Relaxed point defects in Fe3GaGe2 (P6/mmm)

Each is one defect in a periodic cell, named by the atoms that it adds and removes. Nearby atoms may have rearranged, and its site needn't be the most stable one. Unless it was free, the lattice is the bulk crystal's, which may come from another functional.

One Fe vacancy (Fe23Ga8Ge16, net moment 1.9 μB), relaxed in r2SCAN:
47
Lattice="2.4928 -4.3176 -8.0997 2.4928 -4.3176 8.0997 -9.9711 0 0" pbc="T T T"
Fe -4.986 -4.318 -4.091
Fe -1.253 -6.473 -4.046
Ga -2.494 -4.315 -4.032
Fe 0 -4.318 -4.037
Ga 2.494 -4.32 -4.032
Fe -8.718 -2.162 -4.046
Fe -6.232 -2.159 -4.05
Fe -1.246 -2.159 -4.05
Ge -2.494 -7.227 -1.97
Ge 2.495 -7.201 -2.028
Ge -4.971 -5.771 -2.033
Ge -0.014 -5.784 -2.022
Ge -5 -2.864 -2.033
Ge 0.014 -2.852 -2.022
Ge -7.477 -1.408 -1.97
Ge -2.495 -1.434 -2.028
Ga -4.885 -8.631 0
Fe -3.731 -6.454 0
Fe -1.255 -6.461 0
Fe 1.233 -6.499 0
Fe 3.75 -6.495 0
Fe -4.986 -4.318 0
Ga -2.491 -4.299 0
Fe 0 -4.318 0
Ga 2.491 -4.336 0
Fe -6.24 -2.182 0
Fe 1.255 -2.174 0
Fe -3.75 -2.14 0
Fe -1.233 -2.136 0
Ga -5.086 -0.004 0
Fe -2.493 0 0
Ge -2.494 -7.227 1.97
Ge 2.495 -7.201 2.028
Ge -4.971 -5.771 2.033
Ge -0.014 -5.784 2.022
Ge -5 -2.864 2.033
Ge 0.014 -2.852 2.022
Ge -7.477 -1.408 1.97
Ge -2.495 -1.434 2.028
Fe -1.253 -6.473 4.046
Ga -2.494 -4.315 4.032
Fe 0 -4.318 4.037
Ga 2.494 -4.32 4.032
Fe -8.718 -2.162 4.046
Fe -6.232 -2.159 4.05
Fe -1.246 -2.159 4.05
Fe -4.986 -4.318 4.091

One Ga vacancy (Fe24Ga7Ge16, net moment 1.7 μB), relaxed in r2SCAN:
47
Lattice="2.4928 -4.3176 -8.0997 2.4928 -4.3176 8.0997 -9.9711 0 0" pbc="T T T"
Fe 1.247 -6.477 -4.027
Fe -4.986 -4.318 -4.027
Ga -2.493 -4.318 -4.05
Fe 0 -4.317 -4.027
Ga 2.493 -4.318 -4.031
Fe -6.233 -2.158 -4.027
Fe -3.739 -2.159 -4.05
Fe 1.246 -2.159 -4.05
Ge -2.538 -7.222 -2.029
Ge 2.537 -7.229 -2.023
Ge -4.979 -5.811 -2.023
Ge -0.005 -5.76 -2.022
Ge -4.981 -2.876 -2.022
Ge -0.006 -2.824 -2.023
Ge -7.522 -1.407 -2.023
Ge -2.447 -1.413 -2.029
Fe -2.514 -8.633 0
Fe -3.748 -6.496 0
Fe -1.236 -6.47 0
Fe 1.237 -6.471 0
Fe 3.752 -6.498 0
Fe -4.986 -4.306 0
Ga -2.493 -4.318 0
Fe 0 -4.329 0
Ga 2.493 -4.318 0
Fe -6.222 -2.164 0
Fe -3.749 -2.165 0
Fe -1.238 -2.139 0
Fe 1.234 -2.137 0
Ga -4.986 0 0
Fe -2.472 -0.002 0
Ge -2.538 -7.222 2.029
Ge 2.537 -7.229 2.023
Ge -4.979 -5.811 2.023
Ge -0.005 -5.76 2.022
Ge -4.981 -2.876 2.022
Ge -0.006 -2.824 2.023
Ge -7.522 -1.407 2.023
Ge -2.447 -1.413 2.029
Fe 1.247 -6.477 4.027
Fe -4.986 -4.318 4.027
Ga -2.493 -4.318 4.05
Fe 0 -4.317 4.027
Ga 2.493 -4.318 4.031
Fe -6.233 -2.158 4.027
Fe -3.739 -2.159 4.05
Fe 1.246 -2.159 4.05

One Ge vacancy (Fe24Ga8Ge15), relaxed in r2SCAN:
47
Lattice="2.4928 -4.3176 -8.0997 2.4928 -4.3176 8.0997 -9.9711 0 0" pbc="T T T"
Ga -7.479 -4.309 -8.055
Ga -2.492 -4.317 -8.084
Ga -7.479 -4.309 -4.094
Ga -2.492 -4.317 -4.066
Fe 0.006 -4.311 -4.05
Fe -6.234 -2.16 -4.052
Fe -4.991 -4.309 -4.044
Fe -8.724 -2.158 -4.05
Ge -2.473 -7.185 -2.025
Ge 2.474 -7.207 -2.036
Ge -4.991 -5.76 -2.006
Ge 0.006 -5.753 -2.025
Ge -4.966 -2.867 -2.025
Ge -0.019 -2.889 -2.014
Ge -7.483 -1.442 -2.044
Ge -2.486 -1.435 -2.025
Fe -2.498 -8.627 -0.007
Fe 2.498 -8.629 0
Fe -6.231 -6.476 -0.001
Fe -3.741 -6.478 0.001
Fe -1.255 -6.477 0.006
Fe 1.255 -6.475 0
Ga -7.472 -4.322 0.045
Fe -4.987 -4.319 0.001
Fe 0.001 -4.318 0.011
Fe -6.227 -2.168 -0.007
Fe -3.744 -2.166 0.006
Fe -1.247 -2.157 0.011
Fe 1.246 -2.159 -0.003
Ga -2.5 -4.322 0.058
Ge -2.581 -7.145 2.024
Ge 2.582 -7.144 2.024
Ge 0.008 -5.784 2.025
Ge -4.986 -2.98 2.024
Ge 0.002 -2.877 2.025
Ge -7.459 -1.428 2.024
Ge -2.512 -1.419 2.025
Fe -1.255 -6.477 4.044
Fe 1.255 -6.475 4.049
Ga -7.472 -4.322 4.006
Fe -4.987 -4.319 4.048
Ga -2.5 -4.322 3.992
Fe 0.001 -4.318 4.038
Fe -3.744 -2.166 4.044
Fe -1.246 -2.157 4.038
Fe -6.227 -2.168 4.056
Fe 1.246 -2.159 4.052
